Relaxed crystal structures

EuAu5 (P6/mmm), relaxed in r2SCAN:
{"group": "P6/mmm", "cell": {"a": 5.607, "c": 4.631}, "sites": [["Eu", "1a", 0, 0, 0], ["Au", "2c", "1/3", "2/3", 0], ["Au", "3g", 0.5, 0, 0.5]]}

EuNi5 (P6/mmm), relaxed in r2SCAN:
{"group": "P6/mmm", "cell": {"a": 4.926, "c": 3.903}, "sites": [["Eu", "1a", 0, 0, 0], ["Ni", "2c", "1/3", "2/3", 0], ["Ni", "3g", 0.5, 0, 0.5]]}

EuPt5 (P6/mmm), relaxed in r2SCAN:
{"group": "P6/mmm", "cell": {"a": 5.399, "c": 4.378}, "sites": [["Eu", "1a", 0, 0, 0], ["Pt", "2c", "1/3", "2/3", 0], ["Pt", "3g", 0.5, 0, 0.5]]}

EuCu5 (P6/mmm), relaxed in r2SCAN:
{"group": "P6/mmm", "cell": {"a": 5.124, "c": 3.997}, "sites": [["Eu", "1a", 0, 0, 0], ["Cu", "2c", "1/3", "2/3", 0], ["Cu", "3g", 0.5, 0, 0.5]]}

EuIr5 (P6/mmm), relaxed in r2SCAN:
{"group": "P6/mmm", "cell": {"a": 5.301, "c": 4.302}, "sites": [["Eu", "1a", 0, 0, 0], ["Ir", "2c", "1/3", "2/3", 0], ["Ir", "3g", 0.5, 0, 0.5]]}

EuNi2Pt3 (P6/mmm), relaxed in r2SCAN:
{"group": "P6/mmm", "cell": {"a": 5.34, "c": 4.055}, "sites": [["Eu", "1a", 0, 0, 0], ["Ni", "2c", "1/3", "2/3", 0], ["Pt", "3g", 0.5, 0, 0.5]]}

EuNi2Ir3 (P6/mmm), relaxed in r2SCAN:
{"group": "P6/mmm", "cell": {"a": 5.238, "c": 4.016}, "sites": [["Eu", "1a", 0, 0, 0], ["Ni", "2c", "1/3", "2/3", 0], ["Ir", "3g", 0.5, 0, 0.5]]}

EuRh3B2 (P6/mmm), relaxed in r2SCAN:
{"group": "P6/mmm", "cell": {"a": 5.609, "c": 2.93}, "sites": [["Eu", "1a", 0, 0, 0], ["B", "2c", "1/3", "2/3", 0], ["Rh", "3g", 0.5, 0, 0.5]]}

EuIr3B2 (P6/mmm), relaxed in r2SCAN:
{"group": "P6/mmm", "cell": {"a": 5.656, "c": 2.932}, "sites": [["Eu", "1a", 0, 0, 0], ["B", "2c", "1/3", "2/3", 0], ["Ir", "3g", 0.5, 0, 0.5]]}

EuOs3B2 (P6/mmm), relaxed in r2SCAN:
{"group": "P6/mmm", "cell": {"a": 5.602, "c": 2.981}, "sites": [["Eu", "1a", 0, 0, 0], ["B", "2c", "1/3", "2/3", 0], ["Os", "3g", 0.5, 0, 0.5]]}
